Relaxed point defects in Lu3BiO6 (R-3)

Each is one defect in a periodic cell, named by the atoms that it adds and removes. Nearby atoms may have rearranged, and its site needn't be the most stable one. Unless it was free, the lattice is the bulk crystal's, which may come from another functional.

Bi in place of one O atom (Bi7Lu18O35, charge +1), loosely relaxed in r2SCAN:
60
Lattice="4.7541 -8.2343 0 -4.7541 -8.2343 0 0 0 -11.3044" pbc="T T T"
Bi 0.148 -0.427 -11.283
O -1.185 -12.35 -10.666
O 2.096 -11.143 -10.553
O -1.063 -9.119 -10.559
Lu -1.086 -14.427 -10.236
O 2.999 -8.258 -9.983
Lu 0.757 -7.801 -9.971
O -3.743 -6.919 -9.905
O 1.528 -5.787 -9.893
Lu 1.435 -3.577 -9.888
Lu -2.27 -5.17 -9.829
O 0.553 -1.574 -9.399
Bi 0.034 -10.967 -9.309
O -1.075 -6.858 -8.988
O -0.566 -3.988 -8.969
Lu 3.237 -10.19 -8.778
Lu -2.49 -8.528 -8.804
O -2.026 -10.798 -8.263
O 1.358 -12.47 -8.21
O 1.161 -9.204 -8.179
Bi 0.202 -5.607 -7.546
Bi 3.557 -6.247 -7.366
O 3.596 -9.833 -6.611
O -2.717 -8.485 -6.628
Lu 1.205 -13.06 -6.175
Lu -2.299 -10.718 -6.149
O -1.466 -5.318 -6.059
Lu 1.471 -9.066 -6.013
O 1.047 -4.203 -5.915
O -1.01 -12.775 -5.809
O 0.528 -7.08 -5.725
Bi -4.707 -8.211 -5.426
O 1.745 -11.204 -5.236
O -0.622 -9.511 -5.238
Lu -0.805 -3.334 -5.139
Lu -1.466 -7.374 -5.045
Lu 2.074 -5.848 -4.873
O 0.927 -2.018 -4.571
O -3.472 -6.353 -4.457
O 2.646 -7.985 -4.358
Bi -0.025 -11.138 -3.806
O -0.84 -3.754 -2.973
O -1.168 -7.044 -2.883
O 2.032 -5.645 -2.783
Lu 0.83 -2.19 -2.463
O -1.719 -10.708 -2.361
O 0.935 -9.777 -2.405
Lu -3.341 -6.338 -2.28
Lu 2.38 -7.949 -2.232
O 0.555 -12.541 -2.084
O -3.156 -8.455 -1.784
O 3.65 -9.596 -1.67
Bi -0.048 -5.492 -1.641
Lu -1.539 -12.636 -1.438
Lu 2.289 -11.329 -1.376
Lu -0.972 -8.842 -1.448
O -0.757 -14.897 -1.089
O 0.759 -7.599 -0.82
O -2.102 -5.291 -0.722
O 1.142 -3.507 -0.718

Bi in place of one O atom (Bi7Lu18O35, charge +3), loosely relaxed in r2SCAN:
60
Lattice="4.7541 -8.2343 0 -4.7541 -8.2343 0 0 0 -11.3044" pbc="T T T"
Bi 0.094 -0.375 -11.278
O -1.132 -12.217 -10.676
O 2.224 -11.07 -10.511
O -0.828 -9.12 -10.493
Lu -0.521 -14.172 -10.058
O -3.403 -7.026 -10.139
Lu 0.948 -7.688 -9.933
Lu -2.09 -5.124 -9.91
Lu 1.519 -3.518 -9.83
O 3.183 -8.004 -9.733
O 0.692 -1.523 -9.38
Bi 0.105 -10.882 -9.327
O 1.963 -5.679 -9.302
O -0.871 -6.769 -8.993
Lu -2.323 -8.492 -8.86
O -0.518 -3.931 -8.885
Lu 3.366 -10.079 -8.779
O 0.984 -13.007 -8.563
O -1.919 -10.752 -8.244
O 1.228 -9.136 -8.192
Bi 3.143 -6.581 -7.556
Bi 0.108 -5.521 -7.399
O -2.737 -8.432 -6.678
O 3.541 -9.827 -6.622
Lu 1.035 -13.162 -6.369
Lu -2.378 -10.626 -6.18
O -1.604 -5.296 -6.062
O -1.125 -13.056 -6.018
Lu 1.382 -9.058 -6.023
O 0.978 -4.057 -5.689
O 0.457 -7.064 -5.602
Bi 0 -16.414 -5.535
O 1.571 -11.272 -5.478
O -0.711 -9.53 -5.231
Lu -0.981 -3.286 -5.129
Lu -1.533 -7.4 -5.003
Lu 2.049 -5.807 -4.864
O 0.743 -1.652 -4.566
O 2.736 -7.99 -4.43
O -3.583 -6.497 -4.445
Bi -0.07 -11.174 -3.82
O -0.881 -3.679 -2.999
O -1.236 -7.096 -2.852
O 2.112 -5.68 -2.79
O 0.919 -9.745 -2.489
O -1.732 -10.716 -2.38
Lu 0.825 -2.175 -2.441
Lu 2.389 -7.917 -2.275
Lu -3.361 -6.355 -2.228
O 0.577 -12.519 -2.098
Bi -0.059 -5.468 -1.762
O 3.645 -9.55 -1.745
O -3.141 -8.493 -1.635
Lu -1.523 -12.667 -1.404
Lu 2.293 -11.275 -1.387
Lu -0.93 -8.84 -1.413
O -0.67 -14.833 -0.976
O 0.827 -7.51 -0.777
O -2.049 -5.211 -0.767
O 1.131 -3.599 -0.688

Bi in place of one O atom (Bi7Lu18O35, charge +5), loosely relaxed in r2SCAN:
60
Lattice="4.7541 -8.2343 0 -4.7541 -8.2343 0 0 0 -11.3044" pbc="T T T"
O -1.069 -12.173 -10.613
O 2.159 -11.137 -10.455
O -0.803 -9.187 -10.504
Lu 0.763 -7.678 -10.075
O -3.48 -7.065 -10.068
Lu -0.594 -14.187 -10.048
Lu -2.198 -5.187 -9.915
Lu 1.516 -3.588 -9.841
O 3.216 -8.058 -9.581
O 0.696 -1.614 -9.45
Bi 0.073 -10.938 -9.252
O 1.994 -5.791 -9.335
O -0.938 -6.782 -9.079
Lu -2.346 -8.547 -8.862
O -0.529 -4.026 -8.901
Lu 3.448 -10.237 -8.827
O 0.744 -13.134 -8.513
O -1.932 -10.803 -8.263
O 1.178 -8.648 -7.997
Bi 2.68 -7.162 -7.739
Bi 0.051 -5.556 -7.401
O 3.451 -9.733 -6.719
O -2.685 -8.441 -6.699
Lu 0.955 -13.181 -6.291
Lu -2.313 -10.725 -6.168
O -1.628 -5.31 -6.135
Lu 1.336 -9.131 -5.803
O 0.934 -4.112 -5.815
O -1.081 -12.667 -5.721
Bi -4.664 -8.186 -5.592
O 0.56 -7.036 -5.62
O 1.604 -11.309 -5.491
O -0.725 -9.523 -5.165
Lu -0.972 -3.28 -5.164
Lu -1.489 -7.394 -5.03
Lu 2.162 -5.725 -4.865
O 0.726 -1.709 -4.622
O 2.784 -7.943 -4.502
O -3.575 -6.491 -4.48
Bi -0.043 -11.225 -3.781
O -0.915 -3.657 -3.043
O -1.279 -7.124 -2.88
O 2.157 -5.669 -2.813
Lu 0.814 -2.209 -2.474
O -1.748 -10.747 -2.396
O 0.963 -9.713 -2.449
Lu 2.386 -7.932 -2.32
Lu -3.344 -6.359 -2.25
O 0.581 -12.553 -2.035
Bi -0.064 -5.466 -1.838
O 3.656 -9.555 -1.735
O -3.166 -8.51 -1.62
Lu -0.931 -8.87 -1.472
Lu -1.528 -12.67 -1.381
Lu 2.289 -11.284 -1.366
O -0.716 -14.822 -0.888
O 0.787 -7.469 -0.861
O -2.016 -5.251 -0.755
O 1.141 -3.66 -0.692
Bi 0.106 -0.371 -0.024

Bi in place of one O atom (Bi7Lu18O35, charge -1), loosely relaxed in r2SCAN:
60
Lattice="4.7541 -8.2343 0 -4.7541 -8.2343 0 0 0 -11.3044" pbc="T T T"
O -1.167 -12.39 -10.669
O -1.083 -9.078 -10.569
O 2.147 -11.188 -10.491
O 2.944 -8.326 -10.348
Lu -1.062 -14.466 -10.154
Lu 0.762 -7.773 -9.984
O -3.686 -6.91 -9.942
O 1.552 -5.768 -9.852
Lu 1.458 -3.568 -9.886
Lu -2.237 -5.16 -9.798
O 0.587 -1.549 -9.436
Bi 0.054 -10.988 -9.315
O -1.048 -6.864 -8.965
O -0.546 -3.944 -8.956
Lu 3.299 -10.086 -8.812
Lu -2.499 -8.505 -8.783
O 1.208 -12.58 -8.264
O -2.001 -10.787 -8.242
O 1.189 -9.232 -8.246
Bi 0.271 -5.605 -7.518
Bi 3.519 -6.632 -7.384
O 3.66 -9.922 -6.617
O -2.722 -8.454 -6.613
Lu 1.001 -13.092 -6.183
O -1.555 -5.317 -6.154
Lu -2.263 -10.707 -6.093
Lu 1.529 -8.984 -6.08
O 1.079 -4.23 -5.916
O 0.554 -6.995 -5.687
O 1.725 -11.196 -5.45
Bi -4.724 -8.242 -5.39
O -0.594 -9.41 -5.292
O -0.978 -12.342 -5.174
Lu -0.852 -3.38 -5.216
Lu -1.467 -7.314 -5.087
Lu 2.227 -5.778 -4.877
O 0.939 -2.088 -4.601
O -3.474 -6.309 -4.464
O 2.587 -8.034 -4.261
Bi 0.157 -10.936 -3.797
O -0.934 -3.678 -3.036
O -1.161 -7.011 -2.918
O 2.087 -5.648 -2.758
Lu 0.857 -2.2 -2.519
O -1.669 -10.698 -2.405
Lu -3.321 -6.301 -2.308
O 0.599 -12.515 -2.111
Lu 2.39 -7.915 -2.117
O 1.006 -9.66 -1.963
O -3.139 -8.447 -1.911
O 3.731 -9.585 -1.685
Bi -0.05 -5.442 -1.717
Lu -1.467 -12.622 -1.46
Lu -0.969 -8.796 -1.42
Lu 2.323 -11.282 -1.321
O -0.661 -14.88 -1.092
O 0.654 -7.385 -0.796
O -2.069 -5.3 -0.704
O 1.176 -3.475 -0.723
Bi -4.523 -8.625 -0.055

Bi in place of one O atom (Bi7Lu18O35, charge -3), loosely relaxed in r2SCAN:
60
Lattice="4.7541 -8.2343 0 -4.7541 -8.2343 0 0 0 -11.3044" pbc="T T T"
O -1.362 -12.301 -10.62
O -1.036 -8.826 -10.613
O 1.79 -11.337 -10.514
Lu 1.357 -3.529 -9.956
Lu 0.895 -7.602 -9.917
Lu -2.418 -5.237 -9.84
Bi -0.138 -10.917 -9.425
O 1.598 -5.625 -9.421
O 2.946 -7.964 -9.198
O 0.573 -1.517 -9.189
O -0.77 -3.943 -9.145
Lu -0.983 -14.292 -8.93
O -0.888 -6.768 -8.859
Lu 3.148 -10.087 -8.848
Lu -2.442 -8.501 -8.803
O -3.623 -6.823 -8.836
O 0.706 -12.628 -8.366
O 1.024 -9.289 -8.239
O -2.182 -11.13 -8.104
Bi 0.166 -5.336 -7.567
O -0.999 -14.423 -6.733
O 3.533 -9.915 -6.713
O -2.611 -8.591 -6.648
Lu 0.866 -13.174 -6.284
Lu 1.426 -9.087 -6.177
O -1.633 -5.258 -6.236
O 0.663 -7.019 -6.067
Lu -2.31 -10.756 -6.007
Bi 0.008 -0.013 -5.78
O 1.62 -11.255 -5.638
O 1.029 -4.223 -5.474
O -0.581 -9.445 -5.257
Lu -1.366 -7.335 -5.271
O -0.935 -12.299 -5.108
Lu 2.379 -5.849 -5.054
Lu -1.001 -3.367 -5.12
O -3.453 -6.486 -4.682
O 0.731 -1.818 -4.655
O 2.675 -8.082 -4.527
Bi 0.275 -10.964 -3.768
O -0.791 -7.068 -3.201
O -1.653 -4.165 -3.239
O 2.403 -5.782 -2.894
Lu -2.914 -6.111 -2.617
Lu -3.623 -10.12 -2.549
O -1.5 -10.652 -2.401
O 3.739 -9.807 -2.298
O -2.819 -8.268 -2.289
Lu 2.503 -7.995 -2.318
O 0.618 -12.511 -2.063
Bi 0.147 -5.386 -1.995
O 1.071 -9.597 -1.892
Lu -1.492 -12.602 -1.428
Lu -0.847 -8.634 -1.444
Lu 2.352 -11.313 -1.331
O 1.242 -3.662 -0.949
O 0.817 -7.179 -0.814
O -1.705 -5.267 -0.695
Bi -0.061 -14.909 -0.437
Bi -0.172 -1.176 -0.034

Bi in place of one O atom (Bi7Lu18O35, charge +2, atomic moments summing to 0.8 μB), loosely relaxed in r2SCAN:
60
Lattice="4.7541 -8.2343 0 -4.7541 -8.2343 0 0 0 -11.3044" pbc="T T T"
Bi 0.171 -0.499 -11.283
O -1.164 -12.386 -10.683
O 2.09 -11.165 -10.546
O -1.002 -9.147 -10.542
Lu -0.951 -14.468 -10.293
O 3.042 -8.276 -10.014
Lu 0.815 -7.816 -9.952
O -3.677 -6.953 -9.899
Lu 1.476 -3.603 -9.864
Lu -2.241 -5.182 -9.849
O 1.691 -5.84 -9.622
O 0.599 -1.602 -9.383
Bi 0.057 -11.009 -9.302
O -1.004 -6.85 -8.971
O -0.544 -4.002 -9.005
Lu 3.257 -10.191 -8.808
Lu -2.428 -8.545 -8.839
O 1.371 -12.553 -8.206
O -2.005 -10.83 -8.229
O 1.172 -9.226 -8.2
Bi 3.308 -6.01 -7.485
Bi 0.111 -5.559 -7.48
O 3.557 -9.847 -6.652
O -2.715 -8.457 -6.673
Lu 1.18 -13.066 -6.167
Lu -2.339 -10.659 -6.145
Lu 1.436 -9.066 -6.043
O -1.502 -5.297 -5.955
O -1.014 -12.801 -5.769
O 1.029 -4.115 -5.764
O 0.517 -7.081 -5.695
Bi -0.017 -16.411 -5.626
O 1.704 -11.198 -5.28
O -0.653 -9.51 -5.254
Lu -0.865 -3.282 -5.108
Lu -1.489 -7.393 -5.022
Lu 2.046 -5.826 -4.839
O 0.778 -1.739 -4.6
O -3.543 -6.478 -4.48
O 2.741 -7.987 -4.408
Bi -0.035 -11.13 -3.81
O -0.839 -3.721 -2.974
O -1.181 -7.056 -2.876
O 2.031 -5.68 -2.76
Lu 0.823 -2.179 -2.477
O -1.741 -10.712 -2.396
O 0.936 -9.762 -2.413
Lu -3.369 -6.37 -2.285
Lu 2.397 -7.952 -2.241
O 0.553 -12.55 -2.117
O -3.135 -8.479 -1.755
O 3.651 -9.608 -1.654
Bi -0.068 -5.494 -1.666
Lu -1.542 -12.64 -1.447
Lu 2.275 -11.339 -1.377
Lu -0.951 -8.847 -1.435
O -0.72 -14.917 -1.122
O 0.783 -7.561 -0.801
O -2.119 -5.299 -0.739
O 1.152 -3.522 -0.702

Bi in place of one O atom (Bi7Lu18O35, charge +4, atomic moments summing to 0.8 μB), loosely relaxed in r2SCAN:
60
Lattice="4.7541 -8.2343 0 -4.7541 -8.2343 0 0 0 -11.3044" pbc="T T T"
Bi 0.11 -0.364 -11.297
O -1.1 -12.186 -10.651
O 2.174 -11.089 -10.486
O -0.808 -9.137 -10.476
Lu -0.54 -14.162 -10.066
O -3.415 -7.028 -10.124
Lu 0.902 -7.698 -9.974
Lu -2.131 -5.122 -9.91
O 3.18 -8.002 -9.764
Lu 1.533 -3.503 -9.812
O 0.693 -1.521 -9.393
Bi 0.097 -10.888 -9.273
O 2.03 -5.687 -9.259
O -0.864 -6.744 -9.013
Lu -2.325 -8.474 -8.867
O -0.526 -3.93 -8.907
Lu 3.379 -10.096 -8.794
O 0.89 -13.094 -8.539
O -1.929 -10.727 -8.217
O 1.277 -9.041 -8.174
Bi 3.046 -6.829 -7.642
Bi 0.115 -5.477 -7.424
O -2.749 -8.349 -6.686
O 3.539 -9.812 -6.631
Lu 1.047 -13.195 -6.333
Lu -2.443 -10.49 -6.174
O -1.09 -13.465 -6.09
O -1.569 -5.272 -6.08
Lu 1.37 -9.107 -5.992
O 0.512 -7.051 -5.682
O 1.021 -4.021 -5.712
Bi 0.004 -16.366 -5.461
O 1.562 -11.295 -5.452
O -0.726 -9.503 -5.242
Lu -0.962 -3.271 -5.124
Lu -1.488 -7.358 -5.01
Lu 2.029 -5.773 -4.828
O 2.699 -7.965 -4.458
O 0.734 -1.65 -4.54
O -3.527 -6.463 -4.448
Bi -0.11 -11.184 -3.826
O -0.86 -3.688 -2.991
O -1.202 -7.078 -2.857
O 2.107 -5.677 -2.755
O 0.907 -9.747 -2.53
O -1.731 -10.713 -2.37
Lu 0.828 -2.179 -2.424
Lu 2.37 -7.932 -2.288
Lu -3.343 -6.337 -2.229
O 0.576 -12.499 -2.138
O 3.635 -9.549 -1.737
Bi -0.051 -5.452 -1.729
O -3.132 -8.477 -1.649
Lu -1.518 -12.652 -1.387
Lu 2.28 -11.271 -1.383
Lu -0.929 -8.84 -1.427
O -0.638 -14.791 -0.94
O 0.828 -7.53 -0.797
O -2.069 -5.198 -0.759
O 1.155 -3.598 -0.666

Bi in place of one O atom (Bi7Lu18O35, charge -2, atomic moments summing to 0.8 μB), loosely relaxed in r2SCAN:
60
Lattice="4.7541 -8.2343 0 -4.7541 -8.2343 0 0 0 -11.3044" pbc="T T T"
Bi -0.42 -1.012 -11.284
O -1.356 -12.286 -10.615
O -0.989 -8.935 -10.606
O 1.83 -11.325 -10.499
Lu 0.915 -7.658 -9.923
Lu -2.4 -5.275 -9.864
Lu 1.37 -3.563 -9.904
Bi -0.109 -10.946 -9.406
O 3.054 -8.097 -9.373
O 1.67 -5.705 -9.36
O 0.592 -1.569 -9.276
O -0.751 -3.981 -9.139
Lu -0.911 -14.375 -8.954
O -3.613 -6.913 -9.016
O -0.893 -6.818 -8.913
Lu 3.175 -10.182 -8.762
Lu -2.42 -8.557 -8.805
O 0.74 -12.715 -8.366
O 1.097 -9.281 -8.226
O -2.157 -11.068 -8.121
Bi 0.165 -5.401 -7.571
O -0.957 -14.517 -6.75
O 3.56 -9.919 -6.672
O -2.638 -8.554 -6.641
Lu 0.873 -13.168 -6.271
O -1.634 -5.269 -6.219
Lu 1.435 -9.089 -6.149
Lu -2.314 -10.74 -6.021
O 0.665 -7.03 -6.046
Bi -4.737 -8.238 -5.691
O 1.64 -11.254 -5.6
O 1.033 -4.218 -5.597
O -0.586 -9.433 -5.26
Lu -1.358 -7.327 -5.255
O -0.949 -12.311 -5.175
Lu 2.377 -5.826 -5.073
Lu -0.979 -3.392 -5.12
O -3.45 -6.477 -4.669
O 0.765 -1.875 -4.598
O 2.661 -8.041 -4.528
Bi 0.238 -10.965 -3.781
O -0.797 -6.998 -3.168
O -1.604 -4.154 -3.2
O 2.334 -5.686 -2.904
Lu -2.91 -6.079 -2.621
Lu -3.661 -10.058 -2.501
O -1.534 -10.605 -2.411
Lu 2.437 -7.941 -2.363
O 3.709 -9.745 -2.276
O -2.819 -8.228 -2.182
O 0.594 -12.473 -2.048
O 1.056 -9.586 -1.973
Bi 0.119 -5.353 -1.938
Lu -1.542 -12.505 -1.422
Lu -0.842 -8.634 -1.434
Lu 2.329 -11.299 -1.332
O 1.189 -3.469 -0.86
O 0.807 -7.19 -0.793
O -1.748 -5.283 -0.694
Bi -0.109 -14.855 -0.566

Bi in place of one Lu atom (Bi7Lu17O36, charge +2), loosely relaxed in r2SCAN:
60
Lattice="4.7541 -8.2343 0 -4.7541 -8.2343 0 0 0 -11.3044" pbc="T T T"
Bi 0.007 -0.02 -11.273
O -1.167 -12.556 -10.649
O 2.041 -11.123 -10.572
O -0.918 -9.138 -10.559
Lu 0.858 -7.717 -9.95
Lu 1.444 -3.575 -9.965
Lu -2.33 -5.166 -9.911
O 3.055 -8.053 -9.744
O -3.682 -6.932 -9.711
O 0.612 -1.533 -9.667
Bi 0.01 -10.978 -9.397
O 1.557 -5.718 -9.32
O -0.623 -3.938 -9.155
O -1.034 -6.822 -9.095
Bi -0.948 -14.267 -8.924
Lu 3.285 -10.137 -8.906
Lu -2.397 -8.571 -8.897
O -2.063 -10.853 -8.263
O 1.151 -9.26 -8.259
O 1.059 -12.752 -8.227
Bi 0.019 -5.484 -7.588
O 3.48 -10.018 -6.724
O -2.562 -8.456 -6.713
O -0.877 -14.473 -6.627
Lu 0.927 -13.164 -6.111
Lu -2.334 -10.66 -6.12
Lu 1.466 -9.108 -6.123
O 0.644 -7.071 -5.939
O -1.646 -5.246 -5.95
O 1.082 -4.155 -5.899
Bi -4.739 -8.238 -5.696
O -0.972 -12.244 -5.143
O 1.622 -11.202 -5.119
O -0.587 -9.481 -5.141
Lu -1.415 -7.316 -5.127
Lu 2.293 -5.821 -5.099
Lu -0.846 -3.344 -5.132
O -3.549 -6.612 -4.552
O 0.83 -1.835 -4.56
O 2.766 -8.046 -4.54
Bi 0.009 -10.975 -3.776
O -1.154 -7.114 -2.959
O 1.969 -5.695 -2.956
O -0.825 -3.69 -2.971
O 0.605 -12.473 -2.408
O -1.604 -10.758 -2.432
O 0.985 -9.721 -2.381
Lu 2.449 -7.907 -2.388
Lu -3.318 -6.409 -2.394
Lu 0.857 -2.154 -2.408
Bi -0.012 -5.493 -1.785
O -0.628 -14.88 -1.589
O 3.687 -9.576 -1.619
O -3.073 -8.492 -1.608
Lu -1.463 -12.833 -1.445
Lu 2.343 -11.313 -1.401
Lu -0.903 -8.806 -1.408
O 0.883 -7.524 -0.82
O -2.196 -5.275 -0.802
O 1.264 -3.672 -0.83

One interstitial O atom (Bi16Lu48O97, charge -2), loosely relaxed in r2SCAN:
161
Lattice="9.5081 5.4895 7.5362 -9.5081 5.4895 7.5362 0 -10.979 7.5362" pbc="T T T"
O -0.002 0.001 3.232
Bi 0.005 -5.412 3.758
Bi -4.694 2.698 3.758
Bi 4.681 2.711 3.758
O -1.264 -1.831 4.675
O 2.215 -0.178 4.676
O -0.956 2.01 4.675
Lu 2.426 -2.407 5.232
Lu -3.301 -0.9 5.231
Lu 0.868 3.307 5.23
O 1.042 -4.168 5.388
Bi -0.002 0 5.447
O -4.134 1.18 5.389
O 3.085 2.986 5.387
O -3.125 -3.03 6.099
O 4.183 -1.189 6.099
O -1.065 4.22 6.1
Lu -0.881 -3.347 6.217
Lu 3.335 0.912 6.219
Lu -2.461 2.435 6.217
O 0.879 -1.924 6.79
O -2.109 0.199 6.789
O 1.224 1.726 6.79
O -1.148 -7.128 8.275
O 2.018 -5.663 8.301
O -5.916 1.085 8.302
O 6.745 2.573 8.273
O -5.603 4.555 8.273
O 3.891 4.58 8.299
O -0.852 -3.709 8.374
O 3.634 1.119 8.375
O -2.792 2.591 8.374
O 1.039 -9.559 8.798
O -8.802 3.878 8.8
O 7.755 5.682 8.799
Lu 2.409 -7.918 8.88
Lu -3.276 -6.421 8.93
Lu 0.903 -2.188 8.915
Lu -2.352 0.311 8.913
Lu 7.195 0.377 8.929
Lu -8.064 1.871 8.882
Lu 1.441 1.879 8.916
Lu -3.927 6.045 8.927
Lu 5.648 6.046 8.88
O -4.114 -4.332 9.088
O 3.119 -2.508 9.085
O -3.736 -1.448 9.083
O 5.805 -1.393 9.085
O 0.61 3.957 9.087
O -1.698 5.727 9.081
Bi -0.013 -5.566 9.493
Bi -4.818 2.794 9.494
Bi 4.824 2.774 9.492
O -3.014 -8.518 9.714
O 4.111 -6.68 9.701
O -1.043 -1.339 9.687
O -7.843 -0.222 9.699
O 1.678 -0.23 9.69
O -0.643 1.571 9.686
O 8.88 1.651 9.714
O -5.873 6.866 9.712
O 3.726 6.902 9.697
Lu 3.308 -4.604 9.918
Lu -2.43 -3.08 9.897
Lu -5.645 -0.562 9.917
Lu 3.88 -0.561 9.898
Lu -1.457 3.644 9.896
Lu 2.332 5.169 9.918
Lu -0.804 -9.044 10.005
Lu 8.232 3.828 10.006
Lu -7.434 5.216 10.007
O 1.214 -3.76 10.541
O -3.866 0.828 10.541
O 2.648 2.933 10.542
O 0.915 -7.508 10.583
O -2.096 -5.339 10.566
O 5.669 0.857 10.566
O -6.964 2.961 10.585
O -3.579 4.486 10.566
O 6.041 4.548 10.584
Bi -0.004 0.001 11.274
O -2.695 -2.898 12.043
O 3.855 -0.884 12.043
O -1.166 3.782 12.041
O -0.884 7.31 12.049
O 3.57 -4.452 12.059
O -5.893 -4.418 12.05
O 6.768 -2.891 12.05
O -5.645 -0.866 12.059
O 2.071 5.321 12.059
Lu -2.354 -5.17 12.714
Lu 7.163 -5.179 12.651
Lu -8.071 -3.616 12.652
Lu 1.434 -3.622 12.678
Lu 5.652 0.548 12.713
Lu -3.858 0.568 12.679
Lu 2.418 3.056 12.679
Lu -3.305 4.623 12.713
Lu 0.9 8.795 12.651
O 5.759 -6.906 12.848
O 3.097 8.442 12.85
O -3.732 -6.909 12.896
O -8.863 -1.536 12.851
O 0.625 -1.548 12.883
O -1.657 0.232 12.886
O 7.845 0.224 12.897
O 1.025 1.318 12.884
O -4.121 6.684 12.9
Bi 4.748 -2.756 13.177
Bi -4.764 -2.735 13.175
Bi 0.01 5.492 13.175
O -7.819 -5.729 13.341
O 8.866 -3.905 13.343
O -1.056 9.634 13.341
O -0.644 -3.918 13.423
O 3.713 1.403 13.42
O -3.075 2.516 13.421
O 1.656 -5.715 13.46
O -5.78 1.422 13.464
O 4.119 4.293 13.467
Lu -5.658 -6.085 13.665
Lu 3.851 -6.062 13.675
Lu -1.449 -1.856 13.665
Lu 8.094 -1.855 13.667
Lu -7.177 -0.307 13.677
Lu 2.329 -0.325 13.664
Lu -0.887 2.183 13.664
Lu 3.319 6.368 13.679
Lu -2.443 7.939 13.665
O -3.9 -4.601 14.309
O 5.59 -4.606 14.259
O 2.661 -2.595 14.324
O -6.786 -2.54 14.259
O 5.931 -1.073 14.311
O -3.582 -1.01 14.325
O 0.913 3.606 14.324
O -2.037 5.675 14.31
O 1.189 7.145 14.26
Bi 0.011 -5.417 15.082
Bi -4.698 2.699 15.082
Bi 4.683 2.717 15.083
O -1.2 -1.749 15.817
O 2.111 -0.162 15.817
O -0.919 1.913 15.816
Lu 2.431 -2.435 16.477
Lu -3.329 -0.89 16.478
Lu 0.889 3.326 16.477
O 1.037 -4.145 16.784
O -4.112 1.174 16.783
O 3.068 2.973 16.783
Bi -0.002 0.001 16.904
O -3.129 -2.987 17.26
O 4.146 -1.214 17.263
O -1.026 4.202 17.26
Lu -0.927 -3.322 17.45
Lu 3.336 0.861 17.452
Lu -2.417 2.463 17.451
O 0.855 -1.816 18.053
O -2.004 0.167 18.052
O 1.141 1.652 18.053
Bi -0.003 0 22.483
